Relaxed structures: Al0.625Ga0.375N/In0.25Al0.75N on GaN(0001)

Each layer is strained to the substrate's lattice, and an alloy is one quasirandom cell.

A superlattice of the two layers (Al34Ga8In6N48), relaxed in r2SCAN:
96
Lattice="6.364 0 0 -3.182 5.5114 0 0 0 30.6581" pbc="T T T"
N 1.596 0.892 0.594
N 4.749 0.891 0.587
N 3.172 3.664 0.562
N -0.009 3.661 0.815
Al -0.01 1.791 1.202
Al 3.174 1.821 1.176
Al -1.618 4.588 1.225
Al 1.6 4.589 1.225
N -0.006 1.765 3.104
N 3.176 1.785 3.087
N -1.614 4.631 3.108
N 1.601 4.632 3.107
Al 1.586 0.915 3.713
Al 4.767 0.915 3.714
Ga -0.006 3.659 3.675
Ga 3.176 3.657 3.717
N 1.591 0.956 5.622
N 4.767 0.955 5.622
N -0.003 3.631 5.635
N 3.179 3.629 5.66
Al -0.003 1.831 6.219
Al 3.179 1.827 6.232
Ga -1.589 4.592 6.245
Ga 1.583 4.592 6.245
N 0 1.878 8.119
N 3.182 1.874 8.128
N -1.589 4.556 8.208
N 1.589 4.556 8.208
Ga 1.588 0.929 8.767
Ga 4.777 0.929 8.766
Al 0.001 3.666 8.772
Al 3.183 3.669 8.764
N 1.591 0.929 10.726
N 4.78 0.929 10.724
N 0.004 3.668 10.678
N 3.185 3.672 10.663
Al -1.592 4.59 11.243
Al 1.599 4.591 11.244
Al 0.003 1.845 11.293
Al 3.187 1.85 11.263
N 3.191 1.818 13.148
N -1.594 4.631 13.132
N 1.607 4.634 13.133
N 0.005 1.809 13.205
Al 1.624 0.919 13.741
Al 4.755 0.918 13.752
Ga 0.008 3.712 13.768
Ga 3.188 3.677 13.789
N 1.74 0.861 15.619
N 4.647 0.86 15.638
N 0.012 3.838 15.722
N 3.19 3.676 15.772
In 0.017 1.829 16.302
Al 3.187 1.823 16.33
Al -1.583 4.633 16.299
Al 1.604 4.628 16.318
N -1.69 4.697 18.185
N 1.712 4.683 18.222
N 3.185 1.836 18.297
N 0.023 1.719 18.406
Al 3.211 3.712 18.827
Al 1.587 0.903 18.944
Al 4.797 0.927 18.907
In -0.009 3.715 18.983
N 3.344 3.765 20.715
N 4.911 0.992 20.784
N 1.485 0.841 20.885
N -0.109 3.608 21.123
Al 0.002 1.808 21.586
In 3.195 1.861 21.558
Al -1.61 4.599 21.587
In 1.657 4.604 21.622
N -1.631 4.588 23.533
N -0.014 1.813 23.566
N 3.176 1.848 23.702
N 1.599 4.586 23.753
Al 1.588 0.897 24.172
Al 4.753 0.916 24.227
Al -0.033 3.68 24.162
Al 3.187 3.671 24.256
N 1.707 0.84 26.054
N 4.637 0.86 26.092
N -0.027 3.812 26.076
N 3.181 3.662 26.157
Al 3.167 1.818 26.739
Al -1.611 4.606 26.722
Al 1.583 4.605 26.695
In -0.001 1.823 26.755
N -1.727 4.671 28.617
N 1.703 4.666 28.602
N 3.166 1.828 28.695
N -0.01 1.692 28.862
Al 1.59 0.897 29.343
Al 4.75 0.895 29.331
Al 3.168 3.683 29.273
In -0.01 3.713 29.355

A superlattice of the two layers (Al31Ga10In7N48), relaxed in r2SCAN:
96
Lattice="6.364 0 0 -3.182 5.5114 0 0 0 30.6581" pbc="T T T"
N -0.022 1.75 0.579
N -1.633 4.626 0.57
N 3.169 1.778 0.781
N 1.58 4.623 0.803
Ga -0.045 3.637 1.214
Al 1.556 0.896 1.26
Al 4.773 0.917 1.314
Ga 3.184 3.663 1.311
N 1.565 0.938 3.168
N 4.769 0.954 3.203
N -0.029 3.615 3.177
N 3.178 3.627 3.238
Al -0.012 1.824 3.787
Al 3.165 1.817 3.773
Ga -1.599 4.584 3.812
Ga 1.568 4.58 3.782
N -0.006 1.872 5.672
N 3.168 1.864 5.665
N 1.577 4.544 5.742
N -1.597 4.547 5.76
Ga 1.582 0.92 6.307
Ga 4.763 0.917 6.293
Al -0.007 3.661 6.314
Al 3.17 3.659 6.299
N 4.77 0.917 8.241
N -0.004 3.661 8.207
N 3.176 3.663 8.197
N 1.585 0.918 8.251
Al -0.006 1.833 8.794
Al 3.18 1.833 8.783
Al -1.596 4.583 8.772
Al 1.588 4.585 8.771
N -0.002 1.794 10.679
N 3.185 1.794 10.662
N -1.591 4.628 10.658
N 1.592 4.631 10.658
Al 1.598 0.924 11.25
Al 4.768 0.922 11.262
Ga 0.003 3.671 11.272
Ga 3.181 3.663 11.263
N 1.609 0.97 13.14
N 4.768 0.967 13.16
N 0.008 3.639 13.224
N 3.187 3.628 13.203
Al 0.013 1.813 13.747
Al 3.182 1.828 13.795
Ga -1.595 4.622 13.76
Ga 1.609 4.613 13.785
N 0.024 1.7 15.615
N 3.184 1.833 15.729
N -1.689 4.682 15.68
N 1.713 4.667 15.725
Al 1.57 0.915 16.321
Al 4.816 0.938 16.278
Al 3.214 3.697 16.276
In -0.009 3.653 16.37
N 4.943 1.029 18.147
N 3.351 3.768 18.137
N 1.477 0.865 18.257
N -0.099 3.619 18.506
In 3.206 1.858 18.928
Al 0.015 1.829 18.985
Al -1.6 4.617 18.96
In 1.662 4.635 18.978
N -0.001 1.828 20.939
N -1.615 4.607 20.893
N 3.193 1.861 21.062
N 1.615 4.605 21.105
Al 1.607 0.912 21.527
Al -0.016 3.701 21.51
Al 4.765 0.929 21.59
Al 3.201 3.687 21.607
N 1.726 0.854 23.394
N 4.652 0.873 23.45
N -0.01 3.833 23.409
N 3.194 3.676 23.506
Al 1.592 4.616 24.043
In 0.022 1.848 24.072
Al 3.178 1.829 24.087
Al -1.589 4.622 24.052
N -1.697 4.683 25.93
N 3.171 1.832 26.037
N 1.7 4.665 25.95
N 0.016 1.713 26.158
Al 4.783 0.915 26.626
Al 3.199 3.701 26.567
Al 1.582 0.895 26.677
In -0.016 3.71 26.726
N 4.894 0.981 28.495
N 3.331 3.748 28.457
N 1.481 0.829 28.599
N -0.12 3.593 28.854
Al -0.007 1.786 29.287
In 3.186 1.84 29.295
Al -1.616 4.594 29.302
In 1.641 4.6 29.34
